Relaxed structures from a DFT study of an ordered monolayer of the amine C10H6F17N (R-NH2 → RNH2*, R = 1H,1H,2H,2H-perfluorodecyl) on bare W(110)

They can include metastable forms, forms that only their symmetry keeps from distorting, and reference structures, such as a clean host or a free molecule. Many lattices were held, and may come from another functional. Learned potentials proposed many of the starting structures, and made any amorphous part.

A slab (10 C, 17 F, 6 H, 1 N and 16 W atoms), relaxed in rev-vdW-DF2 with the first 8 atoms held:
50
Lattice="-5.4756 0 0 -0.9126 -5.1624 0 0 0 42" pbc="T T F"
W -5.476 -3.872 1
W -2.738 -3.872 1
W -3.65 -1.291 1
W -0.913 -1.291 1
W -4.563 -2.581 3.235
W -1.825 -2.581 3.235
W -2.738 0 3.235
W 0 0 3.235
W -5.474 -3.874 5.485
W -2.723 -3.876 5.488
W -3.665 -1.286 5.49
W -0.913 -1.289 5.485
W -3.653 -5.162 7.638
W -1.828 -2.576 7.648
W -4.555 -2.583 7.651
W -5.472 -0.006 7.783
N -0.996 -5.103 10.09
H -4.523 -4.401 10.323
H -1.539 -4.244 10.254
H -0.68 -0.733 10.361
H -3.858 -0.927 10.818
C -5.21 -5.08 10.861
C -5.404 -4.601 12.304
H -5.951 -3.642 12.322
F -3.3 -3.472 12.262
H -5.069 -0.162 12.902
C -4.067 -4.381 12.981
F -2.428 -0.398 13.014
F -4.742 -2.565 14.327
C -4.211 -3.827 14.436
F -2.001 -2.985 14.607
F -5.104 -4.628 15.094
C -2.906 -3.748 15.293
F -2.414 -5.015 15.428
F -3.571 -1.861 16.594
C -3.098 -3.134 16.73
F -0.884 -2.296 16.948
F -4.017 -3.894 17.392
C -1.792 -3.08 17.6
F -1.299 -4.347 17.714
F -2.49 -1.23 18.944
C -1.998 -2.5 19.048
F -5.262 -1.639 19.297
F -2.9 -3.283 19.707
C -0.7 -2.442 19.918
F -5.663 -3.701 20.044
F -1.373 -0.616 21.339
C -0.894 -1.879 21.366
F -5.161 -1.871 21.974
F -1.735 -2.654 22.083

A slab (10 C, 17 F, 6 H, 1 N and 16 W atoms), relaxed in rev-vdW-DF2 with the first 8 atoms held:
50
Lattice="5.4756 0 0 -1.8252 5.1624 0 0 0 42" pbc="T T F"
W 0.913 1.291 1
W 3.65 1.291 1
W 0 3.872 1
W 2.738 3.872 1
W 0 0 3.235
W 2.738 0 3.235
W -0.913 2.581 3.235
W 1.825 2.581 3.235
W 0.928 1.279 5.498
W 3.653 1.296 5.487
W -0.004 3.867 5.484
W 2.721 3.883 5.499
W 1.823 2.581 7.638
W -1.823 5.16 7.64
W 4.561 2.577 7.657
W 0.902 5.157 7.819
N 0.939 5.132 10.121
H 0.42 3.12 10.342
H 1.948 5.081 10.318
H 2.453 0.907 10.407
H -0.876 4.265 10.697
C 0.2 4.077 10.848
F -0.19 1.725 12.325
C 0.569 4.002 12.331
H 1.644 3.78 12.449
H 0.369 4.954 12.851
C -0.22 2.918 13.038
F 3.918 3.276 13.132
F 1.469 1.874 14.32
C 0.322 2.616 14.472
F 4.293 0.794 14.771
F 0.66 3.807 15.047
C -0.652 1.865 15.441
F 3.817 2.722 15.776
F 0.88 0.326 16.398
C 0.04 1.34 16.753
F 0.775 2.36 17.288
F 1.988 4.94 17.303
C 4.532 0.801 17.853
F 3.674 1.798 18.215
F -1.102 4.533 18.823
C 5.243 0.287 19.16
F 1.916 3.657 19.641
F 0.372 1.351 19.763
C 2.453 4.779 20.197
F 3.268 0.483 20.51
F 4.165 3.509 21.318
C 3.129 4.349 21.543
F -0.076 0.259 22.229
F 2.205 3.707 22.291

A slab (10 C, 17 F, 6 H, 1 N and 16 W atoms), relaxed in rev-vdW-DF2 with the first 8 atoms held:
50
Lattice="-5.4756 0 0 -0.9126 -5.1624 0 0 0 42" pbc="T T F"
W -5.476 -3.872 1
W -2.738 -3.872 1
W -3.65 -1.291 1
W -0.913 -1.291 1
W -4.563 -2.581 3.235
W -1.825 -2.581 3.235
W -2.738 0 3.235
W 0 0 3.235
W -5.478 -3.87 5.484
W -2.753 -3.867 5.489
W -3.65 -1.292 5.484
W -0.898 -1.295 5.489
W -0.921 -5.16 7.65
W -1.825 -2.582 7.637
W -2.735 -0.004 7.649
W -4.566 -2.576 7.784
N -4.49 -2.626 10.093
H -3.926 -3.469 10.266
H -0.938 -3.391 10.326
H -3.916 -1.815 10.359
H -0.756 -1.683 10.778
C -5.757 -2.674 10.853
F -2.175 -4.266 12.272
C -5.563 -3.106 12.311
H -4.994 -4.05 12.36
H -5.008 -2.352 12.893
C -1.424 -3.338 12.985
F -2.168 -2.17 13.004
F -6.215 -5.136 14.348
C -1.279 -3.876 14.445
F -3.485 -4.723 14.613
F -5.867 -3.064 15.098
C -2.585 -3.956 15.301
F -3.08 -2.691 15.435
F -1.005 -0.677 16.608
C -2.396 -4.568 16.739
F -3.702 -0.237 16.943
F -1.481 -3.803 17.403
C -3.704 -4.626 17.606
F -4.192 -3.359 17.736
F -2.108 -1.338 18.923
C -2.589 -0.065 19.045
F -4.807 -0.91 19.287
F -2.591 -4.461 19.713
C -3.884 -0.126 19.918
F -5.298 -4.028 20.069
F -3.221 -1.984 21.303
C -3.688 -0.717 21.355
F -4.894 -0.725 21.969
F -3.75 -5.125 22.081

A slab (10 C, 17 F, 6 H, 1 N and 20 W atoms), relaxed in rev-vdW-DF2 with the first 10 atoms held:
54
Lattice="-6.3882 2.5812 0 -0.9126 -5.1624 0 0 0 42" pbc="T T F"
W -2.738 -3.872 1
W -6.388 -1.291 1
W -3.65 -1.291 1
W -0.913 -1.291 1
W -4.563 1.291 1
W -4.563 -2.581 3.235
W -1.825 -2.581 3.235
W -5.476 0 3.235
W -2.738 0 3.235
W 0 0 3.235
W -2.724 -3.878 5.492
W -6.388 -1.291 5.49
W -3.65 -1.291 5.48
W -0.911 -1.287 5.492
W -4.576 1.297 5.492
W -4.545 -2.576 7.654
W -1.825 -2.581 7.653
W -5.484 -0.006 7.656
W -2.762 -0.006 7.651
W -6.377 2.577 7.802
N -0.103 -0.066 10.104
H -1.098 -0.297 10.221
H -5.449 0.693 10.326
H -0.91 -4.26 10.433
H -4.671 -2.615 10.532
C -5.681 1.586 10.939
C -5.298 -2.909 11.399
F -3.073 0.262 11.516
H -6.269 1.268 11.813
H -5.521 -2.001 11.985
F -2.405 -2.745 12.078
C -3.587 1.307 12.271
C -3.31 -3.173 13.023
F -4.4 0.73 13.228
F -1.173 -0.017 13.42
F -3.802 -2.078 13.676
F -6.796 -0.489 13.845
C -2.561 -4.068 14.072
C -1.346 -3.375 14.794
F -2.54 0.703 15.019
F -6.544 -2.794 15.28
F -1.781 -2.222 15.375
F -4.955 -0.525 15.786
C -7.046 -1.682 15.898
C -5.882 -0.972 16.681
F -1.596 -4.643 16.81
F -4.621 -2.971 17.079
F -6.402 0.097 17.355
C -5.153 -1.89 17.724
F -3.004 -0.81 17.658
C -3.979 -1.208 18.504
F -6.057 -2.323 18.648
F -4.413 -0.142 19.209
F -3.461 -2.117 19.36

A slab (10 C, 17 F, 6 H, 1 N and 20 W atoms), relaxed in rev-vdW-DF2 with the first 10 atoms held:
54
Lattice="-6.3882 2.5812 0 -0.9126 -5.1624 0 0 0 42" pbc="T T F"
W -2.738 -3.872 1
W -6.388 -1.291 1
W -3.65 -1.291 1
W -0.913 -1.291 1
W -4.563 1.291 1
W -4.563 -2.581 3.235
W -1.825 -2.581 3.235
W -5.476 0 3.235
W -2.738 0 3.235
W 0 0 3.235
W -2.751 -3.866 5.492
W -6.374 -1.297 5.492
W -3.652 -1.295 5.492
W -0.912 -1.29 5.48
W -4.562 1.291 5.49
W -1.8 -2.575 7.651
W -5.466 0.006 7.655
W -2.736 0 7.654
W -0.017 -0.005 7.654
W -4.573 -2.577 7.801
N -4.452 -2.517 10.102
H -3.453 -2.3 10.217
H -5.466 -0.678 10.315
H -4.572 -3.482 10.435
H -7.185 -2.497 10.532
C -5.246 -1.571 10.933
C -6.55 -2.217 11.397
F -1.459 -2.798 11.519
H -4.653 -1.254 11.804
H -5.428 2.031 11.979
F -2.117 0.19 12.105
C -0.944 -3.843 12.273
C -2.127 -4.517 13.039
F -6.507 -0.686 13.222
F -3.372 -2.513 13.397
F -0.711 -0.433 13.715
F -4.139 0.613 13.835
C -2.884 -3.607 14.069
C -3.191 0.869 14.79
F -1.995 -3.184 15.005
F -5.291 -2.307 15.342
F -2.789 -0.312 15.341
F -5.831 0.382 15.844
C -4.764 -3.427 15.924
C -4.988 0.996 16.721
F -1.165 -5.035 16.815
F -3.808 -3.057 16.821
F -4.406 0.049 17.515
C -5.849 1.946 17.622
F -1.181 -2.27 17.994
F -5.941 -2.397 18.342
C -0.404 -1.366 18.634
F -1.203 -0.441 19.213
F -6.086 0.589 19.596

A slab (10 C, 17 F, 6 H, 1 N and 20 W atoms), relaxed in rev-vdW-DF2 with the first 10 atoms held:
54
Lattice="-6.3882 2.5812 0 -0.9126 -5.1624 0 0 0 42" pbc="T T F"
W -2.738 -3.872 1
W -6.388 -1.291 1
W -3.65 -1.291 1
W -0.913 -1.291 1
W -4.563 1.291 1
W -4.563 -2.581 3.235
W -1.825 -2.581 3.235
W -5.476 0 3.235
W -2.738 0 3.235
W 0 0 3.235
W -2.752 -3.865 5.492
W -6.375 -1.298 5.495
W -3.653 -1.293 5.488
W -0.911 -1.289 5.48
W -4.564 1.294 5.491
W -1.802 -2.576 7.65
W -2.742 -0.01 7.642
W -5.474 0.003 7.654
W -0.021 -0.003 7.666
W -4.57 -2.572 7.801
N -4.427 -2.755 10.099
H -3.632 -3.407 10.166
H -5.262 -3.29 10.366
H -3.518 -0.911 10.509
H -6.017 -0.516 10.521
C -4.194 -1.614 11.027
F -7.264 -2.474 11.401
C -5.468 -0.879 11.413
H -3.689 -1.969 11.936
H -5.186 -0.003 12.021
C -6.431 -1.732 12.227
F -1.458 -2.431 12.43
F -5.756 -2.655 13.01
F -2.139 0.679 12.981
C -0.919 -3.45 13.18
C -2.094 -4.183 13.919
F -6.462 -0.32 14.103
F -3.231 -2.183 14.508
F -0.713 -0.182 14.457
F -3.941 0.653 14.916
C -2.762 -3.341 15.067
C -3.024 1.095 15.824
F -1.812 -3.033 15.992
F -5.231 -2.098 16.214
F -2.495 0.019 16.48
F -5.86 0.862 16.793
C -4.676 -3.159 16.874
C -4.908 1.29 17.671
F -3.758 -2.696 17.772
F -7.092 -1.883 18.161
F -4.398 0.213 18.336
C -5.631 2.186 18.735
F -0.23 -1.129 19.297
F -5.689 -2.583 19.702

A slab (10 C, 17 F, 6 H, 1 N and 24 W atoms), relaxed in rev-vdW-DF2 with the first 12 atoms held:
58
Lattice="-8.2133 0 0 -0.9126 -5.1624 0 0 0 42" pbc="T T F"
W -8.213 -3.872 1
W -5.476 -3.872 1
W -2.738 -3.872 1
W -6.388 -1.291 1
W -3.65 -1.291 1
W -0.913 -1.291 1
W -7.301 -2.581 3.235
W -4.563 -2.581 3.235
W -1.825 -2.581 3.235
W -5.476 0 3.235
W -2.738 0 3.235
W 0 0 3.235
W -8.212 -3.872 5.488
W -5.489 -3.864 5.498
W -2.739 -3.873 5.482
W -6.388 -1.295 5.49
W -3.649 -1.287 5.482
W -0.899 -1.298 5.493
W -9.118 -5.159 7.654
W -4.547 -2.57 7.66
W -1.834 -2.593 7.652
W -5.475 -0.001 7.658
W -2.738 -0.001 7.663
W -7.309 -2.579 7.804
N -7.221 -2.516 10.119
H -6.215 -2.344 10.256
H -8.128 -0.621 10.305
H -7.396 -3.473 10.45
H -1.701 -2.453 10.426
C -7.998 -1.532 10.924
F -2.445 -0.098 11.108
C -1.145 -2.098 11.318
H -7.432 -1.256 11.826
F -3.924 -2.431 11.852
H -1.025 -2.955 12.005
C -1.994 -1.045 12.003
F -4.906 -0.022 12.331
C -3.227 -1.652 12.743
F -1.244 -0.36 12.949
C -4.232 -0.619 13.366
F -5.992 -2.197 13.649
F -2.74 -2.462 13.734
F -7.835 -4.707 13.949
F -4.449 -4.827 14.047
C -5.288 -1.249 14.349
C -6.304 -0.217 14.967
F -8.135 -1.749 15.128
F -4.635 -1.852 15.378
F -1.702 -4.272 15.542
F -6.51 -4.487 15.72
C -7.409 -0.867 15.88
C -1.102 -5.002 16.525
F -2.118 -1.279 16.63
F -6.794 -1.548 16.889
F -8.618 -4.16 17.344
C -1.332 -0.479 17.384
F -3.004 -4.639 17.884
F -0.829 -1.196 18.41

A slab (10 C, 17 F, 6 H, 1 N and 24 W atoms), relaxed in rev-vdW-DF2 with the first 12 atoms held:
58
Lattice="-8.2133 0 0 -0.9126 -5.1624 0 0 0 42" pbc="T T F"
W -8.213 -3.872 1
W -5.476 -3.872 1
W -2.738 -3.872 1
W -6.388 -1.291 1
W -3.65 -1.291 1
W -0.913 -1.291 1
W -7.301 -2.581 3.235
W -4.563 -2.581 3.235
W -1.825 -2.581 3.235
W -5.476 0 3.235
W -2.738 0 3.235
W 0 0 3.235
W -8.212 -3.872 5.488
W -5.49 -3.863 5.498
W -2.74 -3.873 5.482
W -6.388 -1.294 5.491
W -3.649 -1.287 5.482
W -0.899 -1.298 5.492
W -1.835 -2.593 7.65
W -9.119 -5.158 7.653
W -6.387 -5.161 7.66
W -4.549 -2.568 7.66
W -2.738 0 7.663
W -7.311 -2.578 7.805
N -7.247 -2.501 10.123
H -6.244 -2.322 10.263
H -8.167 -0.61 10.289
H -1.726 -2.467 10.429
H -7.417 -3.457 10.46
C -8.033 -1.514 10.917
F -2.514 -0.109 11.034
C -1.18 -2.081 11.315
H -7.471 -1.226 11.817
F -3.957 -2.432 11.868
H -1.058 -2.916 12.028
C -2.044 -1.015 11.962
F -4.986 -0.041 12.243
C -3.267 -1.61 12.726
F -1.303 -0.281 12.879
C -4.288 -0.563 13.303
F -2.77 -2.375 13.747
F -6.056 -2.114 13.681
F -4.522 -4.717 13.919
F -7.836 -4.584 13.912
C -5.323 -1.152 14.332
C -6.317 -0.093 14.938
F -8.255 -1.478 15.076
F -4.655 -1.73 15.364
F -6.512 -4.367 15.685
F -1.429 -3.856 15.722
C -7.435 -0.711 15.854
F -2.264 -0.664 16.384
C -1.009 -4.81 16.604
F -6.851 -1.508 16.795
C -1.375 -0.223 17.298
F -8.462 -4.22 17.57
F -2.864 -4.396 18.016
F -1.058 -1.24 18.13

A slab (10 C, 17 F, 6 H, 1 N and 24 W atoms), relaxed in rev-vdW-DF2 with the first 12 atoms held:
58
Lattice="0 7.7436 0 -5.4756 0 0 0 0 42" pbc="T T F"
W -4.563 1.291 1
W -1.825 1.291 1
W -2.738 3.872 1
W 0 3.872 1
W -3.65 6.453 1
W -0.913 6.453 1
W -2.738 0 3.235
W 0 0 3.235
W -3.65 2.581 3.235
W -0.913 2.581 3.235
W -4.563 5.162 3.235
W -1.825 5.162 3.235
W -4.563 1.291 5.486
W -1.825 1.291 5.484
W -2.742 3.872 5.49
W -0.016 3.878 5.493
W -3.635 6.446 5.489
W -0.907 6.453 5.486
W -2.723 0.012 7.642
W -4.564 5.159 7.636
W -5.463 0.004 7.663
W -3.662 2.575 7.668
W -0.926 2.565 7.65
W -1.83 5.17 7.801
N -1.812 5.085 10.106
H -1.619 4.085 10.247
H -3.893 5.249 10.366
H -0.969 5.591 10.405
H -2.793 7.582 10.38
C -2.978 5.478 10.946
F -5.248 7.488 11.161
C -2.91 6.962 11.293
F -3.544 1.957 11.723
H -2.994 4.875 11.866
H -2.044 7.161 11.945
C -4.153 7.423 12.016
F -0.617 2.154 12.375
C -3.988 1.081 12.679
F -4.497 6.523 13.008
C -5.259 1.692 13.357
F -3.021 0.954 13.642
F -1.141 4.394 13.677
F -4.012 3.691 13.78
F -0.424 0.711 14.055
C -4.931 2.86 14.364
C -0.697 3.721 14.783
F -1.669 2.869 15.215
F -2.161 6.263 15.202
F -4.39 2.308 15.485
F -4.907 5.61 15.501
C -0.423 4.773 15.92
C -1.661 5.645 16.313
F -2.615 4.825 16.844
F -0.493 7.672 16.897
F -0.013 4.113 17.042
C -1.378 6.767 17.367
F -2.547 7.401 17.624
F -0.905 6.245 18.518
